Relaxed structures from a DFT study of Be on Al's site at the prismatic stacking fault on (11-20) in AlN (P63mc)

They can include metastable forms and reference structures, such as a clean host or a free molecule. Learned potentials proposed many of the starting structures, and made any amorphous part.

A guest at one site (Al119BeN120, charge -1), relaxed in r2SCAN:
240
Lattice="9.9579 0 0 0 10.7633 0 -2.4895 0 23.4933" pbc="T T T"
Be -0.013 0.898 0.718
N 3.122 0.898 0.718
Al 5.01 0.898 0.718
N 8.12 0.898 0.718
N 0.605 4.495 0.718
Al 2.501 4.483 0.718
N 5.582 4.487 0.718
Al 7.486 4.484 0.718
Al 0.015 6.284 0.718
N 3.093 6.28 0.718
Al 4.992 6.278 0.718
N 8.07 6.282 0.718
N 0.583 9.922 0.718
Al 2.461 9.898 0.718
N 5.604 9.868 0.718
Al 7.523 9.898 0.718
N 0.583 1.771 2.226
Al 2.461 1.782 2.243
Al 7.523 1.781 2.243
Al 0.018 3.55 2.247
Al 0.018 9.007 2.244
N 5.604 1.795 2.272
N 3.093 3.581 2.269
Al 4.994 3.577 2.266
N 8.073 3.593 2.27
N 0.601 7.19 2.269
Al 2.498 7.187 2.264
N 5.582 7.178 2.272
Al 7.485 7.184 2.267
N 3.093 8.976 2.266
Al 4.994 8.977 2.259
N 8.073 8.97 2.276
Al 0.017 0.899 3.773
N 3.092 0.901 3.816
Al 4.993 0.901 3.808
N 8.072 0.896 3.828
N 0.599 4.482 3.814
Al 2.497 4.481 3.81
N 5.58 4.485 3.824
Al 7.483 4.483 3.813
Al 0.012 6.278 3.809
N 3.089 6.28 3.821
Al 4.989 6.277 3.816
N 8.069 6.28 3.824
N 0.605 9.865 3.828
Al 2.5 9.872 3.814
N 5.581 9.867 3.825
Al 7.483 9.871 3.815
N 0.598 1.788 5.368
Al 2.496 1.794 5.36
N 5.579 1.792 5.379
Al 7.482 1.794 5.364
Al 0.012 3.582 5.36
N 3.089 3.591 5.377
Al 4.989 3.585 5.369
N 8.068 3.591 5.379
N 0.598 7.171 5.378
Al 2.498 7.178 5.368
N 5.578 7.173 5.379
Al 7.479 7.178 5.37
Al 0.01 8.969 5.364
N 3.089 8.972 5.378
Al 4.989 8.969 5.368
N 8.067 8.971 5.381
Al 0.007 0.888 6.911
N 3.086 0.905 6.928
Al 4.985 0.888 6.919
N 8.065 0.905 6.932
N 0.596 4.475 6.929
Al 2.495 4.493 6.919
N 5.576 4.476 6.932
Al 7.476 4.493 6.921
Al 0.006 6.268 6.919
N 3.086 6.286 6.931
Al 4.985 6.269 6.922
N 8.065 6.286 6.933
N 0.597 9.857 6.932
Al 2.495 9.876 6.92
N 5.576 9.858 6.932
Al 7.476 9.876 6.922
N 0.603 1.783 8.478
Al 2.495 1.814 8.479
N 5.582 1.784 8.482
Al 7.476 1.814 8.482
Al 0.007 3.565 8.48
N 3.092 3.597 8.481
Al 4.985 3.566 8.482
N 8.071 3.597 8.482
N 0.603 7.165 8.481
Al 2.496 7.196 8.482
N 5.582 7.166 8.482
Al 7.475 7.196 8.483
Al 0.007 8.948 8.481
Al 4.985 8.948 8.483
N 3.092 8.978 8.481
N 8.071 8.978 8.483
Al 0.012 0.893 10.002
Al 4.99 0.893 10.004
N 3.093 0.961 10.008
N 8.073 0.961 10.01
N 0.604 4.42 10.008
N 5.583 4.42 10.009
Al 2.501 4.487 10.004
Al 7.48 4.487 10.005
Al 0.012 6.274 10.004
N 3.094 6.342 10.009
Al 4.991 6.275 10.005
N 8.073 6.341 10.01
N 0.604 9.802 10.009
N 5.583 9.802 10.01
Al 2.501 9.87 10.004
Al 7.48 9.87 10.005
Al 2.5 0.893 11.811
Al 7.48 0.893 11.813
N 0.604 0.961 11.812
N 5.583 0.96 11.812
N 3.093 4.42 11.812
N 8.072 4.42 11.813
Al 0.011 4.487 11.812
Al 4.99 4.487 11.812
N 0.604 6.341 11.812
Al 2.501 6.274 11.812
N 5.583 6.341 11.812
Al 7.48 6.274 11.813
N 3.093 9.803 11.812
N 8.072 9.803 11.813
Al 0.011 9.87 11.812
Al 4.99 9.87 11.812
Al 0.005 1.814 13.335
N 3.09 1.784 13.34
Al 4.984 1.814 13.335
N 8.07 1.784 13.341
N 0.601 3.597 13.34
Al 2.494 3.566 13.335
N 5.58 3.597 13.34
Al 7.473 3.566 13.336
Al 0.005 7.196 13.335
N 3.091 7.166 13.339
Al 4.984 7.196 13.335
N 8.07 7.165 13.34
Al 2.494 8.948 13.335
Al 7.473 8.948 13.335
N 0.601 8.979 13.339
N 5.58 8.979 13.339
N 0.594 0.905 14.891
Al 2.493 0.887 14.897
N 5.573 0.905 14.89
Al 7.472 0.887 14.899
Al 0.004 4.493 14.897
N 3.083 4.476 14.89
Al 4.983 4.494 14.897
N 8.062 4.475 14.892
N 0.594 6.287 14.89
Al 2.493 6.269 14.896
N 5.573 6.287 14.89
Al 7.472 6.268 14.897
Al 0.004 9.875 14.897
N 3.083 9.858 14.89
Al 4.983 9.876 14.896
N 8.062 9.857 14.891
N 3.085 1.79 16.443
N 8.063 1.789 16.447
N 0.595 3.591 16.444
N 5.574 3.591 16.443
N 3.085 7.172 16.443
Al 4.986 7.178 16.45
N 8.063 7.171 16.444
N 0.595 8.972 16.444
N 5.574 8.972 16.443
Al 0.006 1.795 16.453
Al 4.986 1.795 16.451
Al 2.496 3.585 16.45
Al 7.475 3.584 16.453
Al 0.006 7.177 16.451
Al 2.496 8.968 16.45
Al 7.475 8.967 16.452
N 0.596 0.899 18.002
Al 2.497 0.897 18.008
N 5.576 0.898 17.999
Al 7.477 0.896 18.016
N -1.893 4.482 18.002
Al 0.007 4.484 18.008
N 3.086 4.484 17.998
Al 4.987 4.484 18.007
N 0.597 6.279 17.999
Al 2.497 6.278 18.005
N 5.575 6.279 17.998
Al 7.476 6.276 18.008
N -1.893 9.864 17.999
Al 0.007 9.867 18.007
N 3.087 9.865 17.998
Al 4.988 9.868 18.006
N -1.892 1.791 19.563
Al 0.007 1.793 19.57
N 3.089 1.794 19.552
Al 4.992 1.792 19.566
N 0.599 3.589 19.554
Al 2.499 3.587 19.561
N 5.578 3.589 19.552
Al 7.48 3.584 19.57
N -1.891 7.174 19.553
Al 0.008 7.176 19.562
N 3.088 7.175 19.552
Al 4.989 7.176 19.56
N 0.6 8.969 19.553
Al 2.499 8.971 19.562
N 5.577 8.969 19.55
Al 7.479 8.971 19.566
N 0.603 0.9 21.114
Al 2.504 0.902 21.121
N 5.582 0.895 21.102
N -1.89 4.483 21.115
Al 0.008 4.481 21.12
N 3.091 4.486 21.106
Al 4.994 4.483 21.117
N 0.599 6.279 21.108
Al 2.5 6.278 21.114
N 5.579 6.279 21.105
Al 7.481 6.279 21.121
N -1.885 9.866 21.102
Al 0.011 9.871 21.116
N 3.091 9.868 21.105
Al 4.994 9.87 21.114
Al 7.485 0.9 21.157
N -1.907 1.771 22.704
Al -0.029 1.782 22.687
N 3.114 1.796 22.658
Al 5.033 1.781 22.687
N 0.604 3.581 22.661
Al 2.505 3.577 22.664
N 5.583 3.593 22.66
Al 7.486 3.551 22.683
N -1.889 7.19 22.661
Al 0.009 7.187 22.665
N 3.092 7.178 22.658
Al 4.995 7.184 22.663
N 0.604 8.976 22.664
Al 2.505 8.977 22.67
N 5.583 8.97 22.654
Al 7.486 9.008 22.686

A guest at one site (Al119BeN120, charge -1), relaxed in r2SCAN:
240
Lattice="9.9579 0 0 0 10.7633 0 -2.4895 0 23.4933" pbc="T T T"
Al 0.016 0.905 0.706
N 3.094 0.897 0.722
Al 4.997 0.935 0.69
N 8.073 0.904 0.712
N 0.625 4.486 0.718
Al 2.544 4.472 0.69
N 5.562 4.462 0.672
Al 7.44 4.473 0.69
Al 4.997 6.241 0.694
Al 0.016 6.268 0.713
N 3.094 6.284 0.717
N 8.072 6.272 0.715
N 0.603 9.869 0.718
Al 2.506 9.875 0.714
N 5.58 9.881 0.716
Al 7.478 9.878 0.711
Al 4.996 3.591 2.22
N 0.602 1.795 2.272
Al 2.505 1.798 2.262
N 5.584 1.794 2.275
Al 7.48 1.799 2.26
Al 0.015 3.592 2.255
N 3.093 3.586 2.275
N 8.072 3.591 2.263
N 0.602 7.176 2.271
Al 2.505 7.174 2.26
N 5.578 7.173 2.261
Al 7.476 7.172 2.257
Al 0.011 8.969 2.263
N 3.09 8.97 2.271
Al 4.992 8.97 2.256
N 8.068 8.97 2.268
Al 0.01 0.898 3.815
N 3.088 0.897 3.826
Al 4.989 0.898 3.811
N 8.069 0.898 3.824
N 0.6 4.484 3.824
Al 2.503 4.484 3.811
N 5.577 4.481 3.813
Al 7.475 4.484 3.807
Al 0.01 6.277 3.816
N 3.089 6.28 3.824
Al 4.991 6.274 3.807
N 8.068 6.28 3.822
N 0.599 9.865 3.825
Al 2.5 9.868 3.817
N 5.577 9.864 3.823
Al 7.477 9.868 3.815
N 0.598 1.791 5.38
Al 2.499 1.797 5.371
N 5.576 1.79 5.379
Al 7.476 1.796 5.369
Al 0.008 3.586 5.368
N 3.087 3.591 5.379
Al 4.988 3.586 5.361
N 8.065 3.591 5.376
N 0.597 7.173 5.38
Al 2.499 7.177 5.37
N 5.576 7.171 5.376
Al 7.476 7.176 5.368
Al 0.008 8.967 5.371
N 3.087 8.972 5.38
Al 4.988 8.966 5.369
N 8.065 8.972 5.379
Al 0.005 0.888 6.924
N 3.085 0.905 6.933
Al 4.984 0.887 6.923
N 8.064 0.905 6.932
N 0.595 4.476 6.932
Al 2.495 4.493 6.923
N 5.574 4.475 6.929
Al 7.473 4.493 6.921
Al 0.005 6.269 6.924
N 3.085 6.287 6.933
Al 4.984 6.268 6.921
N 8.064 6.287 6.931
N 0.596 9.858 6.933
Al 2.495 9.876 6.924
N 5.574 9.857 6.932
Al 7.473 9.876 6.923
N 0.602 1.784 8.483
Al 2.496 1.815 8.486
N 5.581 1.784 8.483
Al 7.474 1.815 8.485
Al 0.006 3.567 8.485
N 3.092 3.597 8.483
Al 4.985 3.567 8.483
N 8.07 3.597 8.481
N 0.602 7.166 8.483
Al 2.496 7.196 8.485
N 5.581 7.165 8.482
Al 7.474 7.196 8.484
Al 0.006 8.948 8.485
Al 4.985 8.948 8.485
N 3.092 8.978 8.483
N 8.071 8.978 8.482
Al 0.012 0.893 10.008
Al 4.991 0.893 10.008
N 3.094 0.96 10.011
N 8.073 0.96 10.01
N 0.604 4.421 10.01
N 5.583 4.421 10.009
Al 2.501 4.488 10.008
Al 7.48 4.488 10.007
Al 0.012 6.275 10.008
N 3.094 6.342 10.011
Al 4.991 6.274 10.007
N 8.073 6.342 10.01
N 0.604 9.802 10.01
N 5.583 9.802 10.01
Al 2.501 9.869 10.008
Al 7.48 9.87 10.008
Al 2.501 0.893 11.816
Al 7.48 0.893 11.815
N 0.604 0.96 11.813
N 5.583 0.96 11.813
N 3.094 4.42 11.814
N 8.072 4.42 11.813
Al 0.012 4.488 11.816
Al 4.991 4.488 11.816
N 0.604 6.342 11.813
Al 2.501 6.274 11.816
N 5.583 6.342 11.813
Al 7.48 6.274 11.815
N 3.094 9.802 11.814
N 8.073 9.802 11.813
Al 0.012 9.869 11.815
Al 4.991 9.869 11.815
Al 0.006 1.815 13.338
N 3.092 1.784 13.341
Al 4.985 1.815 13.338
N 8.071 1.784 13.34
N 0.602 3.597 13.341
Al 2.496 3.566 13.341
N 5.581 3.597 13.342
Al 7.474 3.567 13.338
Al 0.006 7.196 13.338
N 3.092 7.165 13.342
Al 4.985 7.196 13.339
N 8.071 7.166 13.34
Al 2.495 8.948 13.339
Al 7.474 8.948 13.338
N 0.602 8.978 13.34
N 5.581 8.978 13.341
N 0.595 0.905 14.89
Al 2.495 0.887 14.901
N 5.575 0.905 14.891
Al 7.474 0.888 14.9
Al 0.006 4.493 14.901
N 3.085 4.475 14.895
Al 4.984 4.493 14.903
N 8.064 4.476 14.891
N 0.596 6.287 14.891
Al 2.495 6.268 14.903
N 5.574 6.287 14.892
Al 7.474 6.269 14.9
Al 0.006 9.876 14.899
N 3.085 9.857 14.892
Al 4.984 9.875 14.9
N 8.064 9.858 14.891
N 3.087 1.79 16.444
N 8.066 1.791 16.443
N 0.597 3.591 16.444
N 5.576 3.591 16.447
N 3.086 7.171 16.447
N 8.066 7.173 16.444
N 0.597 8.972 16.443
N 5.576 8.972 16.445
Al 0.009 1.797 16.453
Al 4.987 1.796 16.454
Al 2.499 3.586 16.463
Al 7.477 3.586 16.455
Al 0.009 7.176 16.454
Al 4.987 7.176 16.455
Al 2.498 8.966 16.455
Al 7.477 8.967 16.452
N 0.599 0.897 17.997
Al 2.5 0.898 18.012
N 5.579 0.897 18
Al 7.479 0.898 18.008
N -1.889 4.484 17.999
Al 0.013 4.484 18.013
N 3.088 4.481 18.01
Al 4.986 4.484 18.017
N 0.6 6.28 17.999
Al 2.501 6.274 18.016
N 5.578 6.28 18.001
Al 7.478 6.277 18.008
N -1.89 9.865 17.999
Al 0.011 9.868 18.007
N 3.088 9.864 18.001
Al 4.988 9.867 18.008
N 3.095 1.793 19.549
N 0.604 3.586 19.549
N -1.887 1.795 19.552
Al 0.015 1.798 19.561
Al 4.99 1.799 19.563
Al 2.507 3.591 19.604
N 5.582 3.591 19.56
Al 7.483 3.592 19.568
N -1.888 7.176 19.552
Al 0.015 7.174 19.564
N 3.089 7.173 19.562
Al 4.987 7.172 19.567
N 0.601 8.97 19.552
Al 2.502 8.969 19.568
N 5.579 8.97 19.555
Al 7.479 8.969 19.561
N 0.605 0.897 21.101
Al 2.508 0.935 21.133
N 5.583 0.904 21.111
Al 7.484 0.905 21.117
N -1.864 4.486 21.105
Al 0.055 4.472 21.133
Al 4.951 4.473 21.134
Al 2.508 6.241 21.13
N 0.605 6.284 21.106
N 5.583 6.272 21.108
Al 7.484 6.268 21.11
N -1.886 9.869 21.105
Al 0.016 9.875 21.11
N 3.09 9.881 21.108
Al 4.988 9.878 21.112
N 3.072 4.462 21.151
N -1.864 1.796 22.658
Al 0.055 1.825 22.658
N 3.073 1.85 22.658
Al 4.951 1.825 22.658
N 0.652 3.589 22.658
Be 2.477 3.589 22.658
N 5.611 3.589 22.658
Al 7.5 3.589 22.658
N -1.886 7.177 22.658
Al 0.018 7.175 22.658
N 3.095 7.186 22.658
Al 4.991 7.174 22.658
N 0.602 8.972 22.658
Al 2.505 8.975 22.658
N 5.583 8.971 22.658
Al 7.482 8.969 22.658
